Relaxed structures: amorphous Mg64Al20Si16 oxide

A learned potential made each cell by melting and quenching, and set its density. DFT then relaxed only the atoms.

A cell of the glass (Al8Mg23O45Si5), relaxed in r2SCAN:
81
Lattice="9.8118 0 0 0 9.8118 0 0 0 9.8118" pbc="T T T"
Mg 3.941 2.759 0.224
O 9.272 3.484 0.308
Mg 5.758 6.409 0.264
O 5.545 8.369 0.495
O 0.955 1.267 0.557
O 3.941 0.823 0.673
Si 0.929 2.877 0.71
Al 8.338 4.801 0.938
O 7.808 0.745 0.972
Al 7.157 8.902 0.998
Si 0.605 7.002 1.119
Mg 6.427 2.092 1.213
Mg 2.227 9.657 1.246
O 2.125 6.428 1.357
O 0.541 8.58 1.389
O 7 4.046 1.846
O 4.321 3.744 1.915
O 9.278 6.028 1.872
O 1.284 3.363 2.238
O 5.364 6.104 2.217
Mg 2.621 4.81 2.323
Si 5.598 4.533 2.585
O 7.534 8.553 2.665
Mg 8.072 0.699 3.097
O 6.198 1.401 3.12
O 2.93 9.027 3.103
Mg 4.022 7.24 3.224
Mg 4.604 0.388 3.55
Mg 9.074 6.417 3.755
Mg 0.533 3.186 4.05
O 3.026 5.734 4.075
O 5.678 4.143 4.158
Al 6.898 8.306 4.245
O 8.719 2.149 4.294
O 5.174 8.433 4.442
O 0.477 7.765 4.514
Al 1.804 8.907 4.474
Mg 6.779 2.532 4.713
O 7.402 6.691 4.705
O 0.088 4.964 4.771
O 1.416 0.766 4.943
Mg 3.915 4.22 4.989
O 4.138 1.344 5.228
O 2.224 3.188 5.228
O 7.811 9.407 5.275
Mg 1.638 6.282 5.51
Si 2.607 1.665 5.629
O 2.512 8.325 6.027
Mg 9.104 8.138 6.117
Mg 9.013 1.411 6.151
Al 6.719 6.197 6.24
Al 9.143 4.735 6.342
Mg 4.429 8.334 6.289
O 4.944 6.314 6.491
O 7.389 4.635 6.602
O 7.006 1.771 6.738
O 4.418 3.783 6.949
O 9.512 6.351 6.986
O 9.657 3.22 7.064
O 2.484 5.471 7.242
O 2.528 1.524 7.262
Mg 5.039 1.826 7.311
O 7.293 7.522 7.266
Mg 7.083 9.55 7.264
Si 4.108 5.275 7.477
O 9.584 9.665 7.491
Mg 1.745 3.426 7.582
Mg 1.786 9.472 7.583
O 5.096 9.609 7.731
Mg 7.305 3.275 8.058
Al 8.554 6.876 8.531
O 4.299 5.718 9.011
Mg 2.407 6.56 9.109
O 2.799 8.576 9.087
O 5.755 2.612 9.182
O 7.535 5.618 9.415
O 0.394 6.655 9.353
Al 4.398 9.34 9.369
O 2.122 3.481 9.549
O 8.15 8.306 9.524
Mg 9.398 0.015 9.723

A cell of the glass (Al6Mg22O43Si6), relaxed in r2SCAN:
77
Lattice="9.6933 0 0 0 9.6933 0 0 0 9.6933" pbc="T T T"
O 3.778 8.04 0.089
Al 3.431 2.105 0.364
O 6.707 4.119 0.363
O 9.014 2.936 0.543
O 6.401 8.164 0.772
O 6.779 1.417 0.876
Si 7.449 2.863 1.121
O 3.551 3.638 1.243
Mg 6.867 6.126 1.174
Mg 8.465 8.602 1.194
O 3.282 0.838 1.574
O 0.76 8.037 1.698
Mg 2.713 8.62 1.92
Mg 2.667 5.08 2.307
O 0.72 5.328 2.307
Mg 6.076 0.201 2.394
Mg 9.655 3.54 2.354
O 8.228 6.924 2.46
Si 0.171 6.843 2.633
O 7.666 3.327 2.661
O 5.66 5.503 2.765
Mg 4.831 3.63 2.869
O 3.169 6.924 2.943
O 8.002 9.462 3.076
Mg 2.728 1.685 3.29
O 0.774 2.244 3.489
O 5.272 1.68 3.561
Al 4.813 6.83 3.594
O 5.711 8.311 3.581
O 3.057 3.845 3.882
Mg 8.941 1.125 4.126
Mg 7.195 4.671 4.063
Al 7.431 8.031 4.131
O 0.419 7.141 4.232
O 2.428 9.548 4.162
Mg 1.329 3.535 4.939
O 5.579 3.805 4.919
O 7.642 6.354 4.898
Mg 2.384 7.298 4.892
Si 5.822 2.189 5.025
O 9.012 4.173 5.145
O 7.444 2.041 5.258
O 4.388 6.7 5.336
Mg 3.875 4.779 5.486
Al 9.452 5.935 5.452
Si 1.85 0.304 5.621
O 0.228 0.31 5.719
O 1.59 5.474 5.741
O 7.125 8.653 5.839
O 2.332 1.855 5.983
Mg 5.194 9.002 6.088
O 4.982 1.452 6.241
Al 8.25 3.165 6.567
O 2.55 8.86 6.598
Mg 6.902 6.42 6.778
O 8.956 6.691 7.037
Mg 8.49 9.495 6.962
O 3.56 4.07 7.298
O 7.075 4.34 7.305
Al 3.509 2.254 7.361
O 0.08 3.734 7.637
Mg 1.726 4.905 7.61
O 8.14 1.637 7.756
O 5.549 9.072 8.089
Mg 2.429 8.239 8.427
Mg 5.347 4.312 8.487
Si 9.484 7.083 8.542
Mg 6.315 1.166 8.569
Mg 0.255 2.066 8.65
O 5.66 6.446 8.57
O 1.359 6.629 8.568
O 2.236 1.842 8.72
O 4.719 2.268 8.776
O 9.258 8.695 8.758
Mg 8.356 4.462 8.856
Si 5.325 7.929 9.238
O 8.557 6.249 9.571

A cell of the glass (Al6Mg22O43Si6), relaxed in r2SCAN:
77
Lattice="9.6933 0 0 0 9.6933 0 0 0 9.6933" pbc="T T T"
O 5.77 0.755 0.232
Al 6.864 2.302 0.198
O 8.549 1.464 0.309
O 3.475 5.064 0.329
Mg 0.851 0.84 0.391
Mg 6.614 8.592 0.401
O 1.244 2.938 0.511
O 0.962 5.766 0.503
Mg 9.673 7.595 0.61
O 4.936 7.664 0.928
O 1.749 8.397 1.115
O 8.524 4.818 1.346
Al 0.562 4.293 1.574
O 3.82 2.693 1.671
O 8.249 8.609 1.724
Si 3.588 4.326 1.836
O 6.798 2.49 2.024
Mg 5.271 1.233 2.14
Mg 8.576 1.505 2.387
O 1.063 0.704 2.535
Mg 6.878 4.442 2.48
O 2.17 4.443 2.614
Si 1.845 8.929 2.616
O 4.763 5.063 2.708
Mg 4.881 7.756 2.875
O 0.023 3.151 2.959
Mg 2.011 2.397 3.093
Si 7.487 8.38 3.119
O 3.397 9.149 3.146
O 6.223 9.427 3.192
O 6.801 6.912 3.289
O 1.144 7.832 3.579
O 7.819 4.491 4.279
Si 8.904 3.305 4.41
O 8.382 8.703 4.448
O 8.347 1.772 4.533
Mg 4.398 5.282 4.689
O 2.702 1.955 4.939
Mg 7.721 6.303 4.976
Al 0.328 8.204 5.046
Mg 3.468 9.299 5.173
Mg 7.011 0.461 5.288
O 4.236 7.188 5.332
O 0.314 3.579 5.554
O 5.035 3.764 5.564
O 5.055 0.776 5.685
Mg 0.994 1.653 5.897
Al 4.16 2.305 5.898
O 1.443 9.281 5.899
O 9.415 6.877 6.028
O 6.643 7.057 6.332
Mg 0.384 5.18 6.681
Si 5.092 7.152 6.804
O 7.423 9.575 7.166
Mg 5.684 3.836 7.55
Mg 8.079 7.731 7.54
O 4.869 5.77 7.646
O 0.266 1.579 7.66
O 4.227 2.395 7.697
O 4.751 8.452 7.737
Mg 5.53 0.69 7.768
O 1.81 4.613 7.93
Mg 1.455 8.984 7.861
O 7.031 2.22 8.092
O 8.761 4.733 8.058
Al 8.435 0.893 8.209
Mg 0.317 3.304 8.513
O 2.361 7.18 8.491
O 9.397 8.858 8.749
O 2.524 0.475 9.055
Si 2.161 5.695 9.08
Mg 3.127 2.302 9.307
O 7.362 6.883 9.284
Al 7.866 5.194 9.446
Mg 3.495 8.513 9.548
O 6.329 4.245 9.626
Mg 5.271 6.033 9.552

A cell of the glass (Al8Mg22O44Si5), relaxed in r2SCAN:
79
Lattice="9.7354 0 0 0 9.7354 0 0 0 9.7354" pbc="T T T"
O 0.333 6.887 0.075
O 5.999 9.499 0.619
O 3.691 2.022 0.728
O 1.252 0.656 0.772
O 0.082 4.031 0.95
Mg 3.331 5.788 0.906
Mg 4.033 9.734 0.91
O 6.868 6.334 0.995
O 8.152 1.623 1.148
Al 8.177 3.405 1.189
Mg 8.554 7.173 1.422
O 2.898 7.855 1.376
O 4.808 4.367 1.548
Al 9.616 0.814 1.795
Si 4.338 2.848 1.943
Mg 6.878 0.511 2.219
O 8.712 9.066 2.267
Mg 1.367 3.518 2.5
O 5.555 1.993 2.62
O 2.175 5.306 2.575
Mg 6.12 5.508 2.595
O 7.649 4.065 2.857
Si 3.193 7.99 2.958
O 0.261 1.977 3.14
O 4.011 9.401 3.114
O 3.242 2.907 3.217
O 8.645 6.533 3.343
Mg 0.878 6.397 3.494
O 4.276 6.863 3.526
O 1.887 7.993 3.956
Mg 3.446 4.899 4.087
Mg 8.414 8.511 4.126
Mg 3.95 1.249 4.176
Mg 6.535 2.827 4.161
O 7.616 0.926 4.354
Al 8.478 4.962 4.376
O 5.425 4.56 4.51
Al 9.116 1.859 4.656
O 0.471 5.029 4.842
Mg 4.647 8.037 5.175
O 8.29 3.315 5.336
O 5.321 1.839 5.434
O 6.513 8.646 5.427
O 7.327 5.824 5.628
O 0.364 0.888 5.766
O 9.104 7.898 5.856
Mg 1.415 8.56 5.934
Al 6.543 0.641 6.05
Si 5.804 5.251 5.957
O 2.883 4.501 6.093
O 3.42 9.343 6.073
O 4.909 6.532 6.328
Al 1.253 5.195 6.417
Al 7.465 7.489 6.382
Mg 4.195 3.083 6.654
O 1.732 6.831 6.954
O 5.746 4.221 7.2
Si 9.605 0.863 7.345
O 7.921 1.034 7.28
Si 3.854 0.282 7.53
O 5.506 0.399 7.592
O 3.202 1.77 7.615
Mg 8.425 3.466 7.598
O 9.716 5.008 7.736
Mg 3.454 6.041 7.709
Mg 9.544 7.291 7.872
O 0.487 9.228 7.954
O 0.273 2.214 8.121
O 7.509 7.452 8.087
O 3.339 9.191 8.817
Mg 6.822 1.139 9.12
Mg 2.027 2.104 9.205
O 2.365 4.782 9.188
O 4.627 6.358 9.207
O 7.29 3.481 9.362
Mg 5.976 4.957 9.401
Al 0.69 5.146 9.424
Mg 6.062 7.694 9.448
Mg 1.589 8.632 9.65

A cell of the glass (Al6Mg22O43Si6), relaxed in r2SCAN:
77
Lattice="9.6933 0 0 0 9.6933 0 0 0 9.6933" pbc="T T T"
O 4.302 7.457 0.115
Mg 8.778 5.316 0.338
O 9.517 9.054 0.323
O 6.556 0.294 0.389
O 3.655 4.332 0.371
Mg 2.742 6.073 0.441
O 0.797 6.384 0.443
Mg 7.502 2.052 0.642
Mg 2.484 2.928 0.799
Mg 7.721 8.513 0.929
Al 0.497 0.735 1.084
Mg 5.22 4.388 1.578
Mg 5.28 1.014 1.77
Al 4.668 7.479 1.841
O 6.241 2.732 1.941
O 5.928 6.247 1.895
O 8.962 1.688 1.955
Mg 0.734 7.64 2.036
O 3.446 1.745 2.129
O 8.762 4.768 2.31
O 3.065 6.94 2.386
O 1.62 3.716 2.514
O 1.23 9.638 2.512
O 4.837 9.023 2.648
O 8.341 7.921 2.775
Mg 7.398 6.049 3.118
Mg 7.647 3.121 3.244
Si 0.457 4.678 3.193
Mg 3.045 9.589 3.199
Al 3.055 2.969 3.298
O 4.215 4.244 3.384
O 0.98 6.187 3.464
Mg 9.514 0.893 3.667
Al 2.757 6.624 4.15
O 6.665 4.577 4.21
Si 8.292 8.106 4.421
O 9.674 3.846 4.537
O 7.794 1.639 4.597
Si 5.129 4.818 4.634
O 4.658 6.38 4.701
O 2.791 2.246 4.832
O 2.851 8.336 4.822
O 6.822 8.855 4.768
O 9.473 9.073 4.897
O 8.141 6.635 4.987
Si 6.797 0.659 5.444
Mg 4.895 8.223 5.402
O 5.205 1.019 5.53
O 2.28 5.489 5.506
Mg 1.479 3.385 5.927
Mg 8.644 5.029 5.889
Al 4.113 2.321 6.043
O 4.746 3.951 5.955
Mg 1.378 8.967 6.062
Mg 8.612 2.093 6.531
O 0.719 1.625 6.606
O 7.621 3.693 6.781
O 7.445 0.612 6.915
Si 1.619 5.921 6.943
O 0.803 7.325 7.023
O 0.555 4.716 7.171
O 5.289 8.344 7.37
O 3.052 2.645 7.452
O 2.445 9.498 7.662
Al 1.856 1.394 7.923
O 2.876 6.037 7.986
Mg 4.073 4.313 8.104
Mg 3.532 8.018 8.135
Mg 6.004 0.404 8.203
Si 6.78 3.733 8.16
O 5.786 2.444 8.31
O 5.871 5.066 8.297
Mg 6.004 6.94 8.698
Mg 9.649 7.602 8.783
O 7.848 6.988 9.337
O 7.907 3.686 9.355
O 1.357 1.708 9.583

A cell of the glass (Al8Mg23O45Si5), relaxed in r2SCAN:
81
Lattice="9.8118 0 0 0 9.8118 0 0 0 9.8118" pbc="T T T"
O 5.258 3.327 0.149
O 5.989 7.381 0.22
O 8.707 8.72 0.34
O 7.743 5.507 0.489
Mg 4.064 7.156 0.508
O 0.556 6.591 0.891
Mg 2.248 0.463 1.037
Mg 8.378 0.922 1.04
Mg 3.574 3.857 1.016
O 4.087 9.172 1
O 2.976 5.665 1.103
Mg 9.045 4.187 1.296
Si 9.59 7.898 1.403
Al 6.924 6.725 1.603
Mg 5.905 2.674 1.846
O 7.84 2.646 1.979
O 0.95 8.88 2.012
O 8.441 7.391 2.481
Si 4.782 9.335 2.496
Mg 1.611 5.959 2.555
O 6.183 8.497 2.599
O 5.094 1.097 2.73
O 1.853 1.439 2.688
O 4.296 3.64 2.862
O 8.645 0.267 3.045
O 0.345 4.415 2.996
O 6.304 5.77 2.959
Al 0.618 0.365 3.296
O 3.654 8.793 3.491
Mg 3.47 1.966 3.62
Al 7.603 8.717 3.685
Al 5.222 4.729 3.874
Mg 7.7 1.925 4.025
Si 0.359 3.762 4.491
Mg 7.686 5.547 4.451
O 1.729 6.744 4.495
O 9.608 2.236 4.717
O 6.543 3.757 4.662
Al 2.508 8.341 4.702
O 1.079 9.423 4.815
O 8.023 7.511 5.006
O 6.896 9.803 5.037
O 1.9 3.76 5.108
O 4.517 5.48 5.328
O 9.26 4.781 5.442
O 3.487 1.484 5.507
Mg 2.583 5.514 5.861
Mg 0.043 6.814 6.031
O 3.576 8.268 6.114
Mg 5.026 0.319 6.22
Mg 0.513 0.823 6.274
Al 2.685 2.744 6.372
Al 7.61 8.716 6.379
Mg 5.596 3.959 6.471
Mg 4.97 6.842 6.875
O 6.036 1.971 7.132
O 8.445 0.589 7.166
O 3.78 3.64 7.322
O 1.168 5.697 7.293
O 8.753 7.751 7.439
O 6.161 8.407 7.352
O 1.215 2.433 7.46
Mg 9.691 4.182 7.483
O 6.31 5.471 7.604
O 1.371 9.394 7.619
Al 2.973 8.799 7.706
Si 7.415 1.663 7.95
O 4.127 0.263 8.145
O 8.109 3.115 8.204
Mg 9.528 9.243 8.512
Mg 4.415 2.189 8.582
Mg 7.328 6.917 8.585
O 3.293 7.279 8.559
Mg 6.704 4.315 9.148
Si 1.196 2.44 9.17
Mg 1.747 5.958 9.185
Mg 5.606 9.218 9.191
O 6.985 0.906 9.346
O 0.617 3.921 9.53
O 0.331 1.198 9.764
O 2.698 2.259 9.794
